Relaxed structures from a DFT study of Mo(C6H6)2 adsorbed on Si0.5Ge0.5(100)-(2×1), with one H on each dimer atom

They can include metastable forms and reference structures, such as a clean host or a free molecule. Learned potentials proposed many of the starting structures, and made any amorphous part.

A slab (C12Ge28H36MoSi28), relaxed in r2SCAN+rVV10 with the first 32 atoms held:
105
Lattice="11.0667 0 0 0 11.0667 0 0 0 32" pbc="T T F"
H 3.598 0.842 5.015
H 9.121 0.841 5.006
H 4.704 1.916 5.021
H 10.257 1.954 5.036
H 0.807 3.582 5.037
H 6.372 3.599 5.017
H 1.93 4.685 5.029
H 7.483 4.721 5.046
H 9.133 6.326 5.044
H 3.584 6.371 5
H 4.724 7.489 5.036
H 10.237 7.505 5.044
H 0.831 9.102 5.049
H 6.342 9.119 5.042
H 1.928 10.234 5.017
H 7.467 10.225 5.018
Ge 2.767 0 5.959
Ge 8.3 0 5.959
Si 0 2.767 5.959
Ge 5.533 2.767 5.959
Ge 2.767 5.533 5.959
Si 8.3 5.533 5.959
Si 0 8.3 5.959
Si 5.533 8.3 5.959
Si 1.383 1.383 7.343
Ge 6.917 1.383 7.343
Si 4.15 4.15 7.343
Ge 9.683 4.15 7.343
Si 1.383 6.917 7.343
Si 6.917 6.917 7.343
Ge 4.15 9.683 7.343
Ge 9.683 9.683 7.343
Si 2.724 2.807 8.674
Si 0.051 5.512 8.702
Ge 5.533 5.534 8.721
Ge 2.755 8.277 8.741
Si 8.259 8.303 8.688
Si 5.55 11.047 8.714
Ge 11.065 0.044 8.761
Ge 8.331 2.741 8.787
Ge 4.118 1.383 9.983
Ge 9.666 6.899 9.985
Si 1.366 4.127 10.135
Si 6.931 4.164 10.061
Si 1.397 9.699 10.055
Si 9.715 1.398 10.229
Ge 4.163 6.919 10.222
Ge 6.908 9.668 10.169
Ge 5.533 2.775 11.364
Si 8.28 5.545 11.354
Ge 11.055 8.322 11.361
Si 2.77 11.055 11.352
Si 0.035 2.763 11.58
Ge 2.727 5.49 11.615
Si 5.539 8.308 11.638
Ge 8.342 11.06 11.637
Si 1.458 1.282 12.816
Ge 9.629 4.238 12.848
Si 6.992 6.842 12.839
Si 4.083 9.776 12.834
Ge 6.828 1.44 12.933
Ge 4.223 4.075 12.947
Ge 1.286 6.984 12.929
Si 9.786 9.608 12.909
Si 4.994 0.458 14.108
Ge 3.251 2.173 14.142
Si 6.061 5.085 14.102
Si 10.52 6.046 14.132
Ge 8.802 7.786 14.117
Ge 2.273 8.873 14.12
Si 0.516 10.587 14.07
Ge 7.77 3.332 14.158
H 5.352 0.048 15.499
H 5.699 5.518 15.484
H 10.848 5.635 15.529
H 8.382 8.169 15.545
H 0.171 11.002 15.463
H 2.806 2.501 15.575
H 8.178 2.993 15.603
H 2.906 5.677 15.622
H 2.692 8.518 15.556
H 5.516 8.273 15.884
C 2.89 5.613 16.707
H 4.422 4.076 16.807
H 1.364 7.139 16.945
C 5.472 8.18 16.965
H 6.991 6.631 17.063
H 3.93 9.691 17.202
C 3.748 4.706 17.376
C 2.017 6.441 17.454
C 6.307 7.25 17.631
C 4.572 8.982 17.709
Mo 4.143 6.794 18.212
C 3.737 4.629 18.789
C 2.005 6.365 18.868
C 6.24 7.117 19.039
C 4.505 8.851 19.118
H 4.406 3.945 19.299
H 1.348 7.01 19.438
C 2.866 5.46 19.537
H 6.868 6.394 19.545
H 3.807 9.454 19.685
C 5.339 7.918 19.784
H 2.868 5.412 20.619
H 5.277 7.807 20.86

A slab (C12Ge28H36MoSi28), relaxed in r2SCAN+rVV10 with the first 32 atoms held:
105
Lattice="11.0667 0 0 0 11.0667 0 0 0 32" pbc="T T F"
H 3.598 0.842 5.015
H 9.121 0.841 5.006
H 4.704 1.916 5.021
H 10.257 1.954 5.036
H 0.807 3.582 5.037
H 6.372 3.599 5.017
H 1.93 4.685 5.029
H 7.483 4.721 5.046
H 9.133 6.326 5.044
H 3.584 6.371 5
H 4.724 7.489 5.036
H 10.237 7.505 5.044
H 0.831 9.102 5.049
H 6.342 9.119 5.042
H 1.928 10.234 5.017
H 7.467 10.225 5.018
Ge 2.767 0 5.959
Ge 8.3 0 5.959
Si 0 2.767 5.959
Ge 5.533 2.767 5.959
Ge 2.767 5.533 5.959
Si 8.3 5.533 5.959
Si 0 8.3 5.959
Si 5.533 8.3 5.959
Si 1.383 1.383 7.343
Ge 6.917 1.383 7.343
Si 4.15 4.15 7.343
Ge 9.683 4.15 7.343
Si 1.383 6.917 7.343
Si 6.917 6.917 7.343
Ge 4.15 9.683 7.343
Ge 9.683 9.683 7.343
Si 2.725 2.807 8.675
Si 0.05 5.513 8.703
Ge 5.533 5.533 8.721
Ge 2.753 8.277 8.741
Si 8.259 8.303 8.689
Si 5.55 11.046 8.714
Ge 11.064 0.045 8.761
Ge 8.332 2.741 8.786
Ge 4.118 1.383 9.985
Ge 9.667 6.901 9.987
Si 1.368 4.13 10.136
Si 6.934 4.163 10.058
Si 1.394 9.698 10.055
Si 9.714 1.399 10.229
Ge 4.16 6.918 10.221
Ge 6.904 9.666 10.17
Ge 5.538 2.773 11.362
Si 8.279 5.545 11.354
Ge 11.055 8.322 11.367
Si 2.766 11.054 11.351
Si 0.036 2.767 11.577
Ge 2.728 5.493 11.621
Si 5.533 8.304 11.639
Ge 8.34 11.06 11.634
Si 1.457 1.287 12.813
Ge 9.634 4.243 12.848
Si 6.986 6.837 12.839
Si 4.075 9.772 12.833
Ge 6.829 1.437 12.934
Ge 4.228 4.071 12.945
Ge 1.285 6.986 12.942
Si 9.779 9.61 12.91
Si 4.991 0.451 14.104
Ge 3.255 2.171 14.136
Si 6.067 5.076 14.111
Si 10.512 6.057 14.138
Ge 8.789 7.787 14.115
Ge 2.26 8.885 14.128
Si 0.505 10.598 14.067
Ge 7.782 3.325 14.156
H 5.341 0.03 15.494
H 2.968 5.253 15.491
H 5.723 5.481 15.506
H 10.825 5.667 15.542
H 8.361 8.156 15.545
H 0.162 11.016 15.46
H 2.844 2.513 15.575
H 8.2 2.983 15.598
H 2.654 8.564 15.578
H 5.506 2.711 16.326
H 1.255 3.846 16.648
C 2.782 5.387 16.553
H 4.267 6.955 16.785
C 1.812 4.589 17.207
C 3.517 6.353 17.284
C 5.306 2.891 17.378
H 3.772 1.361 17.518
H 6.769 4.486 17.546
C 4.325 2.125 18.052
C 6.025 3.896 18.068
Mo 3.796 4.335 18.308
C 1.575 4.756 18.593
C 3.279 6.521 18.67
H 0.843 4.136 19.096
H 3.851 7.249 19.233
C 2.309 5.722 19.324
C 4.06 2.366 19.423
C 5.761 4.137 19.439
H 3.3 1.791 19.938
H 6.3 4.915 19.966
C 4.78 3.371 20.116
H 2.139 5.84 20.388
H 4.568 3.566 21.161

A slab (C12Ge28H36MoSi28), relaxed in r2SCAN+rVV10 with the first 32 atoms held:
105
Lattice="11.0667 0 0 0 11.0667 0 0 0 32" pbc="T T F"
H 3.598 0.842 5.015
H 9.121 0.841 5.006
H 4.704 1.916 5.021
H 10.257 1.954 5.036
H 0.807 3.582 5.037
H 6.372 3.599 5.017
H 1.93 4.685 5.029
H 7.483 4.721 5.046
H 9.133 6.326 5.044
H 3.584 6.371 5
H 4.724 7.489 5.036
H 10.237 7.505 5.044
H 0.831 9.102 5.049
H 6.342 9.119 5.042
H 1.928 10.234 5.017
H 7.467 10.225 5.018
Ge 2.767 0 5.959
Ge 8.3 0 5.959
Si 0 2.767 5.959
Ge 5.533 2.767 5.959
Ge 2.767 5.533 5.959
Si 8.3 5.533 5.959
Si 0 8.3 5.959
Si 5.533 8.3 5.959
Si 1.383 1.383 7.343
Ge 6.917 1.383 7.343
Si 4.15 4.15 7.343
Ge 9.683 4.15 7.343
Si 1.383 6.917 7.343
Si 6.917 6.917 7.343
Ge 4.15 9.683 7.343
Ge 9.683 9.683 7.343
Si 2.725 2.807 8.674
Si 0.051 5.513 8.703
Ge 5.533 5.533 8.72
Ge 2.753 8.277 8.742
Si 8.258 8.303 8.688
Si 5.55 11.047 8.715
Ge 11.064 0.045 8.759
Ge 8.332 2.74 8.787
Ge 4.119 1.386 9.986
Ge 9.665 6.9 9.986
Si 1.37 4.128 10.136
Si 6.93 4.162 10.059
Si 1.395 9.703 10.055
Si 9.716 1.398 10.229
Ge 4.161 6.916 10.221
Ge 6.907 9.665 10.169
Ge 5.533 2.777 11.369
Si 8.278 5.541 11.352
Ge 11.052 8.327 11.361
Si 2.77 11.057 11.352
Si 0.04 2.764 11.578
Ge 2.73 5.49 11.621
Si 5.536 8.302 11.638
Ge 8.342 11.058 11.635
Si 1.463 1.288 12.82
Ge 9.633 4.238 12.843
Si 6.986 6.833 12.839
Si 4.082 9.773 12.831
Ge 6.83 1.436 12.931
Ge 1.283 6.989 12.926
Si 9.781 9.609 12.914
Ge 4.225 4.075 12.962
Si 4.998 0.449 14.106
Si 6.074 5.071 14.116
Si 10.517 6.05 14.127
Ge 8.791 7.782 14.113
Ge 2.268 8.879 14.12
Si 0.512 10.595 14.069
Ge 3.263 2.168 14.15
Ge 7.784 3.32 14.155
H 5.348 0.03 15.496
H 5.751 5.479 15.514
H 10.849 5.661 15.527
H 2.493 5.794 15.491
H 8.357 8.151 15.542
H 0.169 11.014 15.462
H 2.844 2.487 15.592
H 8.197 2.981 15.598
H 2.657 8.536 15.567
H 11.03 8.346 16.333
C 2.635 5.614 16.553
H 1.104 4.078 16.669
H 4.193 7.112 16.764
C 1.849 4.642 17.218
C 3.6 6.361 17.272
C 0.136 8.136 17.383
H 9.689 6.584 17.49
H 1.714 9.614 17.585
C 10.441 7.139 18.039
C 1.128 8.857 18.092
Mo 1.585 6.629 18.31
C 2.028 4.415 18.605
C 3.78 6.134 18.659
H 1.417 3.681 19.117
H 4.508 6.715 19.213
C 2.994 5.161 19.324
C 10.671 6.861 19.408
C 1.358 8.579 19.462
H 10.098 6.089 19.907
H 2.126 9.119 20.003
C 0.595 7.582 20.12
H 3.121 4.998 20.388
H 0.782 7.358 21.164

A slab (C12Ge28H36MoSi28), relaxed in r2SCAN+rVV10 with the first 32 atoms held:
105
Lattice="11.0667 0 0 0 11.0667 0 0 0 32" pbc="T T F"
H 3.598 0.842 5.015
H 9.121 0.841 5.006
H 4.704 1.916 5.021
H 10.257 1.954 5.036
H 0.807 3.582 5.037
H 6.372 3.599 5.017
H 1.93 4.685 5.029
H 7.483 4.721 5.046
H 9.133 6.326 5.044
H 3.584 6.371 5
H 4.724 7.489 5.036
H 10.237 7.505 5.044
H 0.831 9.102 5.049
H 6.342 9.119 5.042
H 1.928 10.234 5.017
H 7.467 10.225 5.018
Ge 2.767 0 5.959
Ge 8.3 0 5.959
Si 0 2.767 5.959
Ge 5.533 2.767 5.959
Ge 2.767 5.533 5.959
Si 8.3 5.533 5.959
Si 0 8.3 5.959
Si 5.533 8.3 5.959
Si 1.383 1.383 7.343
Ge 6.917 1.383 7.343
Si 4.15 4.15 7.343
Ge 9.683 4.15 7.343
Si 1.383 6.917 7.343
Si 6.917 6.917 7.343
Ge 4.15 9.683 7.343
Ge 9.683 9.683 7.343
Si 2.72 2.812 8.676
Si 0.052 5.511 8.707
Ge 5.535 5.529 8.723
Ge 2.75 8.275 8.739
Si 8.262 8.3 8.685
Si 5.549 11.048 8.713
Ge -0.001 0.049 8.762
Ge 8.336 2.74 8.786
Ge 4.116 1.39 9.978
Ge 9.666 6.9 9.988
Si 1.365 4.128 10.149
Si 6.944 4.163 10.063
Si 1.392 9.697 10.054
Si 9.732 1.418 10.233
Ge 4.143 6.901 10.217
Ge 6.912 9.666 10.159
Si 2.765 11.06 11.341
Ge 5.533 2.78 11.359
Si 8.295 5.537 11.366
Ge 11.054 8.318 11.369
Ge 8.357 0.002 11.609
Si 0.032 2.791 11.618
Ge 2.703 5.496 11.648
Si 5.528 8.29 11.6
Si 1.471 1.284 12.832
Si 6.964 6.831 12.805
Si 4.091 9.759 12.786
Ge 6.854 1.44 12.899
Ge 9.663 4.316 12.922
Si 9.776 9.618 12.896
Ge 4.218 4.057 12.963
Ge 1.214 6.965 12.978
Si 5.054 0.401 14.056
Ge 3.326 2.096 14.141
Ge 7.779 3.325 14.145
Si 6.064 5.074 14.103
Ge 8.734 7.815 14.073
Ge 2.285 8.865 14.079
Si 0.52 10.578 14.065
H 1.276 4.338 14.383
Si 10.479 6.109 14.382
H 8.15 8.303 15.417
H 5.401 11.043 15.447
C 1.245 4.264 15.463
H 5.735 5.503 15.5
H 2.761 8.576 15.518
H 0.184 10.979 15.47
H 2.985 2.323 15.618
H 10.627 2.893 15.562
H 8.121 2.953 15.603
H 2.781 5.728 15.838
H 9.613 5.093 15.935
C 0.337 3.411 16.112
C 2.14 4.992 16.314
H 10.092 8.535 16.498
Mo 11.023 5.571 16.805
H 1.425 8.214 17.104
C 10.367 7.779 17.222
H 8.374 6.999 17.376
C 0.434 3.373 17.528
C 2.654 4.26 17.485
C 0.669 7.575 17.534
C 9.392 6.921 17.734
H 3.695 4.356 17.77
H 10.731 2.834 18.068
C 1.789 3.444 18.104
C 9.756 5.852 18.611
C 0.983 6.699 18.633
H 2.054 2.813 18.944
H 9.003 5.183 18.998
H 2.008 6.605 18.966
C 0.015 5.87 19.164
H 0.291 5.145 19.92
